Relaxed structures from a DFT study of AlH adsorbed on Al/Ir-terminated IrAl(110)

They can include metastable forms and reference structures, such as a clean host or a free molecule. Learned potentials proposed many of the starting structures, and made any amorphous part.

A slab (Al33HIr32), relaxed in rev-vdW-DF2 with the first 32 atoms held:
66
Lattice="10.4141 0 0 -3.4714 9.8185 0 0 0 22.5" pbc="T T F"
Ir 0.868 1.227 6
Al 3.471 1.227 6
Ir 6.075 1.227 6
Al 8.678 1.227 6
Al 0 3.682 6
Ir 2.603 3.682 6
Al 5.207 3.682 6
Ir 7.81 3.682 6
Ir -0.868 6.136 6
Al 1.736 6.136 6
Ir 4.339 6.136 6
Al 6.943 6.136 6
Al -1.736 8.591 6
Ir 0.868 8.591 6
Al 3.471 8.591 6
Ir 6.075 8.591 6
Al 0 0 8.126
Ir 2.603 0 8.126
Al 5.207 0 8.126
Ir 7.81 0 8.126
Ir -0.868 2.455 8.126
Al 1.736 2.455 8.126
Ir 4.339 2.455 8.126
Al 6.943 2.455 8.126
Al -1.736 4.909 8.126
Ir 0.868 4.909 8.126
Al 3.471 4.909 8.126
Ir 6.075 4.909 8.126
Ir -2.603 7.364 8.126
Al 0 7.364 8.126
Ir 2.603 7.364 8.126
Al 5.207 7.364 8.126
Ir 0.871 1.224 10.198
Ir 6.072 1.231 10.197
Ir 2.608 3.68 10.198
Ir 7.792 3.69 10.209
Ir 4.353 6.122 10.209
Ir -0.882 6.151 10.209
Ir 0.863 8.593 10.197
Ir 6.093 8.583 10.209
Al 3.471 1.227 10.277
Al 8.678 1.227 10.264
Al 0.003 3.679 10.274
Al 5.199 3.671 10.275
Al 1.736 6.136 10.264
Al 6.943 6.136 10.311
Al -1.728 8.602 10.275
Al 3.468 8.594 10.274
Ir 2.603 -0.001 12.284
Ir 7.806 0.027 12.271
Ir 9.55 2.428 12.272
Ir 4.34 2.455 12.284
Ir 0.894 4.915 12.272
Ir 2.576 7.359 12.272
Al -1.676 4.867 12.426
Ir 6.079 4.916 12.372
Al 5.146 7.407 12.427
Ir 7.806 7.358 12.372
Al 1.73 2.459 12.518
Al 1.741 9.815 12.517
Al 6.945 2.472 12.552
Al 3.486 4.917 12.551
Al -0.015 7.356 12.552
Al 6.941 9.802 12.551
Al 6.936 6.141 14.331
H 6.932 6.144 15.919

A slab (Al33HIr32), relaxed in rev-vdW-DF2 with the first 32 atoms held:
66
Lattice="10.4141 0 0 -3.4714 9.8185 0 0 0 22.5" pbc="T T F"
Ir 0.868 1.227 6
Al 3.471 1.227 6
Ir 6.075 1.227 6
Al 8.678 1.227 6
Al 0 3.682 6
Ir 2.603 3.682 6
Al 5.207 3.682 6
Ir 7.81 3.682 6
Ir -0.868 6.136 6
Al 1.736 6.136 6
Ir 4.339 6.136 6
Al 6.943 6.136 6
Al -1.736 8.591 6
Ir 0.868 8.591 6
Al 3.471 8.591 6
Ir 6.075 8.591 6
Al 0 0 8.126
Ir 2.603 0 8.126
Al 5.207 0 8.126
Ir 7.81 0 8.126
Ir -0.868 2.455 8.126
Al 1.736 2.455 8.126
Ir 4.339 2.455 8.126
Al 6.943 2.455 8.126
Al -1.736 4.909 8.126
Ir 0.868 4.909 8.126
Al 3.471 4.909 8.126
Ir 6.075 4.909 8.126
Ir -2.603 7.364 8.126
Al 0 7.364 8.126
Ir 2.603 7.364 8.126
Al 5.207 7.364 8.126
Ir 0.846 1.237 10.217
Ir 6.077 1.228 10.196
Ir 2.56 3.715 10.233
Ir 7.832 3.662 10.214
Ir -0.829 6.114 10.225
Ir 4.336 6.136 10.199
Ir 0.873 8.587 10.196
Ir 6.078 8.59 10.197
Al 3.477 1.228 10.273
Al 8.661 1.199 10.26
Al -0.003 3.678 10.298
Al 5.205 3.682 10.264
Al 6.94 6.138 10.274
Al 1.755 6.158 10.283
Al -1.734 8.591 10.265
Al 3.478 8.596 10.267
Ir 4.368 2.461 12.274
Ir 6.059 4.897 12.274
Ir -2.586 7.373 12.271
Ir 2.641 7.4 12.284
Ir -0.859 9.797 12.275
Ir 4.342 9.808 12.29
Al 1.822 2.392 12.404
Ir 9.536 2.426 12.356
Al 8.601 4.941 12.403
Al 5.212 0.017 12.545
Al 6.929 2.438 12.536
Ir 0.921 4.926 12.455
Al 3.511 4.92 12.525
Al 0.009 7.397 12.477
Al 5.238 7.362 12.543
Al 6.948 9.787 12.539
H 0.609 5.603 13.923
Al -0.02 3.504 14.307
